AgCuAuI2Br2 (Aem2)

AgCuAuI2Br2 was built from AgCu2I4 (I-4; itself a constructed crystal) by replacing 50% of the Cu by Au in an ordered pattern, then making a 1 + 1 superlattice of I and Br (010) planes ({001} on the underlying tetragonal axes), then rearranging the Cu and Ag atoms into a pattern of space group Aem2.

How was it computed?
The geometry is from r2SCAN (VASP, 500 eV cutoff) under symmetry constraints. Values from PBEsol (GPAW) follow a separate relaxation.

Computing times, on virtual CPUs of a shared AMD EPYC server
Method | k-points | One run
r2SCAN (VASP) | 4×4×4 | not given
r2SCAN (GPAW) | 4×4×4 | 4.8 min on 8 CPUs
PBEsol (GPAW) | 4×4×4 | 2.4 min on 6 CPUs
r2SCAN-L (VASP) | 4×4×4 | not given
One run is the wall time to compute the 14-atom cell from scratch, at fixed geometry with those k-points, plus any analysis of its bands, orbitals and charges, which differs between methods.

The formation energy's elemental references include the Br2 molecule and the I2 molecule. The density of states is a broadened average over interpolated bands, and can be 20% or more from the value at the Fermi level itself.

Where are the atoms?
The crystal is orthorhombic (Aem2). Its primitive cell in extended XYZ format, in Å:
14
Lattice="3.0128 2.9654 -5.9351 3.0128 2.9654 5.9351 5.9964 -6.0922 0" pbc="T T T"
Cu 3.013 2.965 -0.088
Cu 3.013 2.965 5.847
Ag 6.011 -0.081 5.878
Ag 6.011 -0.081 -0.057
Au 9.071 -0.177 2.799
Au 2.951 0.015 2.799
Br 4.344 1.498 -1.448
Br 7.563 -1.772 4.488
Br 7.678 -1.659 -1.448
Br 4.459 1.611 4.488
I 4.66 4.305 1.39
I 4.678 -1.739 1.791
I 7.362 -4.467 1.39
I 7.344 1.578 1.791

What does the calculation predict?
Method | Formation energy (eV/atom) | Volume per atom (Å³) | Density of states within 0.4 eV of E_F (states/eV per atom)
r2SCAN | −0.331 | 30.64 | 0.80
PBEsol | −0.274 | 29.50 | 0.72

It has no band gap in r2SCAN. The tight-binding model GFN1-xTB disagrees on the density of states within 0.4 eV of E_F, giving 1.49 states/eV per atom. The hybrid HSE06 in the program VASP has no result, as it failed a test of convergence.

What is known of its stability?
At 0 K, the machine-learned potential PET-OMat-S finds no imaginary vibration at the zone centre.